Relaxed crystal structures

LiHf3N4 (I4/mmm), relaxed in r2SCAN+rVV10:
{"group": "I4/mmm", "cell": {"a": 4.447, "c": 8.936}, "sites": [["Li", "2a", 0, 0, 0], ["Hf", "2b", 0, 0, 0.5], ["Hf", "4d", 0, 0.5, 0.25], ["N", "4c", 0, 0.5, 0], ["N", "4e", 0, 0, 0.2565]]}

NiTh4S3 (I4/mmm), relaxed in r2SCAN+rVV10:
{"group": "I4/mmm", "cell": {"a": 5.729, "c": 11.476}, "sites": [["Ni", "2a", 0, 0, 0], ["Th", "4c", 0, 0.5, 0], ["Th", "4e", 0, 0, 0.2457], ["S", "2b", 0, 0, 0.5], ["S", "4d", 0, 0.5, 0.25]]}

Er4SiSe3 (I4/mmm), relaxed in r2SCAN+rVV10:
{"group": "I4/mmm", "cell": {"a": 5.671, "c": 11.429}, "sites": [["Er", "4c", 0, 0.5, 0], ["Er", "4e", 0, 0, 0.2406], ["Si", "2a", 0, 0, 0], ["Se", "2b", 0, 0, 0.5], ["Se", "4d", 0, 0.5, 0.25]]}

Tb4As3Se (I4/mmm), relaxed in r2SCAN+rVV10:
{"group": "I4/mmm", "cell": {"a": 5.792, "c": 11.583}, "sites": [["Tb", "4c", 0, 0.5, 0], ["Tb", "4e", 0, 0, 0.2458], ["As", "2a", 0, 0, 0], ["As", "4d", 0, 0.5, 0.25], ["Se", "2b", 0, 0, 0.5]]}

Tb4P3S (I4/mmm), relaxed in r2SCAN+rVV10:
{"group": "I4/mmm", "cell": {"a": 5.638, "c": 11.276}, "sites": [["Tb", "4c", 0, 0.5, 0], ["Tb", "4e", 0, 0, 0.2472], ["P", "2a", 0, 0, 0], ["P", "4d", 0, 0.5, 0.25], ["S", "2b", 0, 0, 0.5]]}

La4Sb3Cl (I4/mmm), relaxed in r2SCAN+rVV10:
{"group": "I4/mmm", "cell": {"a": 6.409, "c": 12.786}, "sites": [["La", "4c", 0, 0.5, 0], ["La", "4e", 0, 0, 0.2483], ["Sb", "2a", 0, 0, 0], ["Sb", "4d", 0, 0.5, 0.25], ["Cl", "2b", 0, 0, 0.5]]}

PbY4Te3 (I4/mmm), relaxed in r2SCAN+rVV10:
{"group": "I4/mmm", "cell": {"a": 6.168, "c": 12.38}, "sites": [["Pb", "2a", 0, 0, 0], ["Y", "4c", 0, 0.5, 0], ["Y", "4e", 0, 0, 0.2447], ["Te", "2b", 0, 0, 0.5], ["Te", "4d", 0, 0.5, 0.25]]}

Tm4GeSe3 (I4/mmm), relaxed in r2SCAN+rVV10:
{"group": "I4/mmm", "cell": {"a": 5.652, "c": 11.365}, "sites": [["Tm", "4c", 0, 0.5, 0], ["Tm", "4e", 0, 0, 0.2421], ["Ge", "2a", 0, 0, 0], ["Se", "2b", 0, 0, 0.5], ["Se", "4d", 0, 0.5, 0.25]]}

Y4AsSe3 (I4/mmm), relaxed in r2SCAN+rVV10:
{"group": "I4/mmm", "cell": {"a": 5.751, "c": 11.535}, "sites": [["Y", "4c", 0, 0.5, 0], ["Y", "4e", 0, 0, 0.2424], ["As", "2a", 0, 0, 0], ["Se", "2b", 0, 0, 0.5], ["Se", "4d", 0, 0.5, 0.25]]}
